Relaxed structures from a DFT study of Ru(C2H5)Cp(CO)2 adsorbed on Ru(10-15)

They can include metastable forms and reference structures, such as a clean host or a free molecule. Learned potentials proposed many of the starting structures, and made any amorphous part.

A slab (C9H10O2Ru101), relaxed in rev-vdW-DF2 with the first 50 atoms held:
122
Lattice="14.2115 0 0 -6.4626 11.9131 0 0 0 25" pbc="T T F"
Ru 7.378 0.919 6
Ru 6.086 3.301 6
Ru 4.793 5.684 6
Ru 3.501 8.067 6
Ru 2.208 10.449 6
Ru 0.273 0.148 6.134
Ru -1.02 2.53 6.134
Ru -2.312 4.913 6.134
Ru -3.605 7.296 6.134
Ru -4.897 9.678 6.134
Ru 4.793 1.058 6.803
Ru 3.501 3.441 6.803
Ru 2.208 5.824 6.803
Ru 0.916 8.206 6.803
Ru -0.377 10.589 6.803
Ru 11.899 0.287 6.937
Ru 10.607 2.67 6.937
Ru 9.314 5.053 6.937
Ru 8.022 7.435 6.937
Ru 6.729 9.818 6.937
Ru 2.208 1.198 7.607
Ru 0.916 3.581 7.607
Ru -0.377 5.963 7.607
Ru -1.669 8.346 7.607
Ru -2.962 10.729 7.607
Ru 9.314 0.427 7.741
Ru 8.022 2.81 7.741
Ru 6.729 5.192 7.741
Ru 5.437 7.575 7.741
Ru 4.144 9.957 7.741
Ru -0.377 1.338 8.411
Ru -1.669 3.72 8.411
Ru -2.962 6.103 8.411
Ru -4.254 8.485 8.411
Ru -5.547 10.868 8.411
Ru 6.729 0.567 8.544
Ru 5.437 2.949 8.544
Ru 4.144 5.332 8.544
Ru 2.852 7.714 8.544
Ru 1.559 10.097 8.544
Ru 11.25 1.477 9.214
Ru 9.957 3.86 9.214
Ru 8.665 6.242 9.214
Ru 7.372 8.625 9.214
Ru 6.08 11.008 9.214
Ru 4.144 0.706 9.348
Ru 2.852 3.089 9.348
Ru 1.559 5.471 9.348
Ru 0.267 7.854 9.348
Ru -1.026 10.237 9.348
Ru 8.674 1.621 10.019
Ru 7.381 4.003 10.02
Ru 6.092 6.39 10.015
Ru 4.79 8.762 10.001
Ru 3.509 11.153 10.014
Ru 1.563 0.835 10.132
Ru 0.275 3.237 10.119
Ru -1.016 5.614 10.115
Ru -2.309 8.001 10.12
Ru -3.611 10.386 10.13
Ru 6.067 1.749 10.808
Ru 4.784 4.138 10.8
Ru 3.494 6.526 10.797
Ru 2.206 8.906 10.797
Ru 0.909 11.287 10.797
Ru 13.168 0.994 10.926
Ru 11.876 3.363 10.946
Ru 10.585 5.734 10.938
Ru 9.295 8.125 10.928
Ru 8.002 10.47 10.887
Ru 3.484 1.895 11.624
Ru 2.179 4.275 11.639
Ru -0.408 9.032 11.648
Ru -1.684 11.418 11.625
Ru 10.593 1.119 11.732
Ru 9.289 3.494 11.745
Ru 7.998 5.881 11.739
Ru 0.889 6.651 11.653
Ru 6.719 8.276 11.739
Ru 5.407 10.638 11.751
Ru 0.878 2.066 12.315
Ru -0.425 4.409 12.327
Ru -1.713 6.795 12.328
Ru -2.995 9.147 12.332
Ru 7.957 1.243 12.478
Ru 6.669 3.61 12.477
Ru 5.383 6.004 12.474
Ru 4.092 8.39 12.474
Ru 2.799 10.776 12.474
Ru -4.258 11.584 12.506
Ru 12.589 2.232 13.131
Ru 11.289 4.605 13.092
Ru 10.019 6.944 13.076
Ru 8.697 9.33 13.127
Ru 7.318 11.746 13.098
Ru 4.182 3.84 13.24
Ru 2.897 6.201 13.231
Ru 1.608 8.578 13.232
Ru 0.334 10.941 13.232
Ru 5.474 1.409 13.283
C 2.992 0.165 14.225
O 4.058 0.582 14.684
C -0.374 0.8 14.801
H 2.813 2.737 14.83
H 1.057 3.042 14.904
H 8.6 8.173 14.922
Ru -5.226 11.529 15.184
O 13.141 1.674 15.308
C 1.934 2.763 15.512
C 8.728 9.154 15.454
H -3.26 9.236 15.804
H 6.604 9.766 15.871
C -4.254 9.585 16.079
C 7.661 9.874 16.106
H 2.105 3.595 16.22
C 1.77 1.453 16.257
H 2.711 1.203 16.766
H 0.973 1.56 17.007
C -4.561 10.528 17.087
C 8.223 10.723 17.103
H -3.843 11.019 17.738
H 7.669 11.361 17.786

A slab (C9H10O2Ru101), relaxed in rev-vdW-DF2 with the first 50 atoms held:
122
Lattice="14.2115 0 0 -6.4626 11.9131 0 0 0 25" pbc="T T F"
Ru 7.378 0.919 6
Ru 6.086 3.301 6
Ru 4.793 5.684 6
Ru 3.501 8.067 6
Ru 2.208 10.449 6
Ru 0.273 0.148 6.134
Ru -1.02 2.53 6.134
Ru -2.312 4.913 6.134
Ru -3.605 7.296 6.134
Ru -4.897 9.678 6.134
Ru 4.793 1.058 6.803
Ru 3.501 3.441 6.803
Ru 2.208 5.824 6.803
Ru 0.916 8.206 6.803
Ru -0.377 10.589 6.803
Ru 11.899 0.287 6.937
Ru 10.607 2.67 6.937
Ru 9.314 5.053 6.937
Ru 8.022 7.435 6.937
Ru 6.729 9.818 6.937
Ru 2.208 1.198 7.607
Ru 0.916 3.581 7.607
Ru -0.377 5.963 7.607
Ru -1.669 8.346 7.607
Ru -2.962 10.729 7.607
Ru 9.314 0.427 7.741
Ru 8.022 2.81 7.741
Ru 6.729 5.192 7.741
Ru 5.437 7.575 7.741
Ru 4.144 9.957 7.741
Ru -0.377 1.338 8.411
Ru -1.669 3.72 8.411
Ru -2.962 6.103 8.411
Ru -4.254 8.485 8.411
Ru -5.547 10.868 8.411
Ru 6.729 0.567 8.544
Ru 5.437 2.949 8.544
Ru 4.144 5.332 8.544
Ru 2.852 7.714 8.544
Ru 1.559 10.097 8.544
Ru 11.25 1.477 9.214
Ru 9.957 3.86 9.214
Ru 8.665 6.242 9.214
Ru 7.372 8.625 9.214
Ru 6.08 11.008 9.214
Ru 4.144 0.706 9.348
Ru 2.852 3.089 9.348
Ru 1.559 5.471 9.348
Ru 0.267 7.854 9.348
Ru -1.026 10.237 9.348
Ru 8.665 1.61 9.993
Ru 7.367 4.003 9.999
Ru 6.09 6.387 10.015
Ru 4.799 8.766 10.016
Ru 3.508 11.153 10.017
Ru 1.568 0.853 10.118
Ru 0.264 3.236 10.135
Ru -1.023 5.617 10.14
Ru -2.317 8.004 10.113
Ru -3.606 10.385 10.12
Ru 6.08 1.759 10.794
Ru 4.775 4.139 10.799
Ru 3.492 6.523 10.8
Ru 2.194 8.901 10.802
Ru 0.912 11.298 10.789
Ru 13.182 0.954 10.923
Ru 11.884 3.349 10.911
Ru 10.587 5.749 10.915
Ru 8.004 10.497 10.944
Ru 9.316 8.097 10.964
Ru 0.908 6.651 11.63
Ru -0.388 9.055 11.613
Ru -1.704 11.42 11.647
Ru 10.592 1.116 11.739
Ru 3.464 1.888 11.65
Ru 9.239 3.466 11.729
Ru 2.158 4.271 11.655
Ru 8.011 5.883 11.726
Ru 6.725 8.259 11.734
Ru 5.411 10.636 11.746
Ru 0.889 1.993 12.325
Ru -2.989 9.213 12.334
Ru -4.299 11.548 12.331
Ru -0.441 4.406 12.449
Ru -1.637 6.891 12.397
Ru 7.968 1.24 12.471
Ru 6.659 3.622 12.47
Ru 5.374 6.005 12.475
Ru 4.087 8.394 12.472
Ru 2.801 10.777 12.472
Ru 12.532 2.098 13.101
Ru 11.055 4.487 13.082
Ru 8.721 9.36 13.095
Ru 7.42 11.7 13.088
Ru 5.474 1.436 13.229
Ru 4.181 3.816 13.235
Ru 2.904 6.18 13.245
Ru 10.02 6.946 13.194
Ru 0.306 10.994 13.224
Ru 1.629 8.624 13.273
C -0.694 7.261 14.183
C -1.296 4.008 14.317
H 8.039 5.821 14.607
O 0.186 7.996 14.641
Ru -1.89 5.869 14.825
C 9.099 5.888 14.867
O -1.218 2.944 14.997
H 9.509 3.679 15.074
C 9.904 4.695 15.174
H 1.439 5.912 15.191
C 9.734 7.004 15.509
H 1.06 4.213 15.592
H 9.264 7.97 15.701
C 1.019 5.242 15.978
C 10.854 5.064 16.215
C -3.375 6.497 16.332
C -0.387 5.652 16.38
H 1.713 5.308 16.835
H 11.306 4.359 16.909
H -0.383 6.64 16.865
H -0.794 4.911 17.086
H -2.924 7.065 17.145

A slab (C9H10O2Ru101), relaxed in rev-vdW-DF2 with the first 50 atoms held:
122
Lattice="14.2115 0 0 -6.4626 11.9131 0 0 0 25" pbc="T T F"
Ru 7.378 0.919 6
Ru 6.086 3.301 6
Ru 4.793 5.684 6
Ru 3.501 8.067 6
Ru 2.208 10.449 6
Ru 0.273 0.148 6.134
Ru -1.02 2.53 6.134
Ru -2.312 4.913 6.134
Ru -3.605 7.296 6.134
Ru -4.897 9.678 6.134
Ru 4.793 1.058 6.803
Ru 3.501 3.441 6.803
Ru 2.208 5.824 6.803
Ru 0.916 8.206 6.803
Ru -0.377 10.589 6.803
Ru 11.899 0.287 6.937
Ru 10.607 2.67 6.937
Ru 9.314 5.053 6.937
Ru 8.022 7.435 6.937
Ru 6.729 9.818 6.937
Ru 2.208 1.198 7.607
Ru 0.916 3.581 7.607
Ru -0.377 5.963 7.607
Ru -1.669 8.346 7.607
Ru -2.962 10.729 7.607
Ru 9.314 0.427 7.741
Ru 8.022 2.81 7.741
Ru 6.729 5.192 7.741
Ru 5.437 7.575 7.741
Ru 4.144 9.957 7.741
Ru -0.377 1.338 8.411
Ru -1.669 3.72 8.411
Ru -2.962 6.103 8.411
Ru -4.254 8.485 8.411
Ru -5.547 10.868 8.411
Ru 6.729 0.567 8.544
Ru 5.437 2.949 8.544
Ru 4.144 5.332 8.544
Ru 2.852 7.714 8.544
Ru 1.559 10.097 8.544
Ru 11.25 1.477 9.214
Ru 9.957 3.86 9.214
Ru 8.665 6.242 9.214
Ru 7.372 8.625 9.214
Ru 6.08 11.008 9.214
Ru 4.144 0.706 9.348
Ru 2.852 3.089 9.348
Ru 1.559 5.471 9.348
Ru 0.267 7.854 9.348
Ru -1.026 10.237 9.348
Ru 8.676 1.619 10.011
Ru 7.366 4.001 10.011
Ru 6.079 6.382 10.01
Ru 4.791 8.768 10.019
Ru 3.499 11.156 10.019
Ru 1.568 0.85 10.11
Ru 0.269 3.231 10.106
Ru -1.017 5.614 10.113
Ru -2.304 8 10.118
Ru -3.596 10.38 10.117
Ru 3.501 6.537 10.743
Ru 6.076 1.758 10.802
Ru 4.78 4.137 10.78
Ru 2.199 8.912 10.8
Ru 0.906 11.284 10.799
Ru 13.176 0.979 10.932
Ru 11.881 3.362 10.934
Ru 10.588 5.745 10.937
Ru 9.298 8.126 10.938
Ru 8.003 10.507 10.934
Ru 3.471 1.876 11.629
Ru 2.18 4.223 11.641
Ru 0.866 6.661 11.626
Ru 10.58 1.115 11.749
Ru 9.287 3.498 11.741
Ru 8.017 5.88 11.695
Ru 6.716 8.281 11.717
Ru -0.389 9.036 11.669
Ru 5.413 10.645 11.742
Ru -1.686 11.416 11.658
Ru 0.873 2.017 12.326
Ru -0.42 4.401 12.33
Ru -1.722 6.782 12.338
Ru -3.002 9.166 12.338
Ru -4.296 11.549 12.331
Ru 7.962 1.254 12.473
Ru 6.708 3.612 12.459
Ru 4.121 8.429 12.459
Ru 2.796 10.766 12.479
Ru 5.475 6.032 12.625
Ru 12.581 2.198 13.081
Ru 11.296 4.576 13.084
Ru 9.989 6.963 13.1
Ru 8.711 9.364 13.086
Ru 7.41 11.731 13.082
Ru 2.878 6.143 13.165
Ru 0.315 10.981 13.24
Ru 5.476 1.419 13.268
Ru 1.573 8.554 13.292
Ru 4.178 3.829 13.352
C 6.461 6.441 14.328
O 7.518 6.683 14.827
C 3.063 7.203 14.912
Ru 4.554 5.962 15.114
H 4.925 1.641 15.235
C 4.772 2.766 15.177
H 2.512 2.817 15.285
O 2.386 8.14 15.341
H 6.147 8.915 15.322
C 3.456 3.343 15.439
H 4.472 9.341 15.738
H 6.797 3.512 15.866
C 5.713 3.626 15.903
C 5.387 8.867 16.119
C 3.615 4.426 16.418
C 5.157 7.447 16.606
C 5.012 4.507 16.754
H 5.756 9.501 16.947
H 2.798 4.806 17.029
H 6.092 7.04 17.018
H 4.376 7.413 17.384
H 5.447 5.06 17.581

A slab (C9H10O2Ru101), relaxed in rev-vdW-DF2 with the first 50 atoms held:
122
Lattice="14.2115 0 0 -6.4626 11.9131 0 0 0 25" pbc="T T F"
Ru 7.378 0.919 6
Ru 6.086 3.301 6
Ru 4.793 5.684 6
Ru 3.501 8.067 6
Ru 2.208 10.449 6
Ru 0.273 0.148 6.134
Ru -1.02 2.53 6.134
Ru -2.312 4.913 6.134
Ru -3.605 7.296 6.134
Ru -4.897 9.678 6.134
Ru 4.793 1.058 6.803
Ru 3.501 3.441 6.803
Ru 2.208 5.824 6.803
Ru 0.916 8.206 6.803
Ru -0.377 10.589 6.803
Ru 11.899 0.287 6.937
Ru 10.607 2.67 6.937
Ru 9.314 5.053 6.937
Ru 8.022 7.435 6.937
Ru 6.729 9.818 6.937
Ru 2.208 1.198 7.607
Ru 0.916 3.581 7.607
Ru -0.377 5.963 7.607
Ru -1.669 8.346 7.607
Ru -2.962 10.729 7.607
Ru 9.314 0.427 7.741
Ru 8.022 2.81 7.741
Ru 6.729 5.192 7.741
Ru 5.437 7.575 7.741
Ru 4.144 9.957 7.741
Ru -0.377 1.338 8.411
Ru -1.669 3.72 8.411
Ru -2.962 6.103 8.411
Ru -4.254 8.485 8.411
Ru -5.547 10.868 8.411
Ru 6.729 0.567 8.544
Ru 5.437 2.949 8.544
Ru 4.144 5.332 8.544
Ru 2.852 7.714 8.544
Ru 1.559 10.097 8.544
Ru 11.25 1.477 9.214
Ru 9.957 3.86 9.214
Ru 8.665 6.242 9.214
Ru 7.372 8.625 9.214
Ru 6.08 11.008 9.214
Ru 4.144 0.706 9.348
Ru 2.852 3.089 9.348
Ru 1.559 5.471 9.348
Ru 0.267 7.854 9.348
Ru -1.026 10.237 9.348
Ru 8.676 1.623 10.006
Ru 7.375 3.998 10.006
Ru 6.095 6.396 10.012
Ru 4.791 8.774 10.024
Ru 3.494 11.152 10.011
Ru 1.561 0.842 10.114
Ru 0.273 3.234 10.115
Ru -1.014 5.614 10.116
Ru -2.32 7.997 10.115
Ru -3.606 10.38 10.118
Ru 6.068 1.757 10.79
Ru 4.781 4.138 10.796
Ru 3.49 6.531 10.785
Ru 2.204 8.914 10.798
Ru 0.908 11.29 10.793
Ru 13.174 0.974 10.934
Ru 11.883 3.361 10.932
Ru 10.589 5.742 10.928
Ru 9.293 8.126 10.944
Ru 7.999 10.502 10.953
Ru 3.462 1.872 11.627
Ru 2.172 4.249 11.65
Ru 0.885 6.648 11.633
Ru -0.428 9.034 11.629
Ru 10.581 1.115 11.746
Ru 9.287 3.495 11.745
Ru 8.021 5.862 11.72
Ru 5.411 10.673 11.716
Ru -1.703 11.418 11.654
Ru 6.662 8.251 11.833
Ru 0.875 2.016 12.334
Ru -0.419 4.399 12.334
Ru -1.713 6.784 12.332
Ru -3.014 9.167 12.344
Ru -4.306 11.543 12.346
Ru 7.966 1.251 12.468
Ru 6.695 3.608 12.454
Ru 5.415 6 12.472
Ru 2.787 10.798 12.469
Ru 4.121 8.409 12.576
Ru 12.577 2.2 13.083
Ru 11.284 4.575 13.082
Ru 10.027 6.942 13.082
Ru 8.699 9.326 13.116
Ru 7.409 11.761 13.099
Ru 5.483 1.407 13.228
Ru 1.461 8.615 13.242
Ru 0.287 10.987 13.216
Ru 4.186 3.804 13.298
Ru 2.908 6.172 13.256
C 6.435 7.988 13.871
C 3.119 7.88 14.533
O 7.445 8.423 14.511
H 5.834 10.476 14.7
Ru 4.91 7.095 14.933
H 4.069 10.487 14.91
H 4.725 3.432 14.983
H 7.038 4.886 15.041
C 4.795 4.647 15.189
O 2.281 8.54 15.206
C 5.022 10.312 15.439
C 6.107 5.18 15.526
H 2.802 5.129 16.14
C 3.876 5.307 16.102
C 5.093 8.954 16.099
H 5.115 11.107 16.202
C 5.992 6.099 16.602
H 6.061 8.827 16.601
H 4.281 8.87 16.833
C 4.596 6.182 16.954
H 6.813 6.609 17.098
H 4.172 6.778 17.756
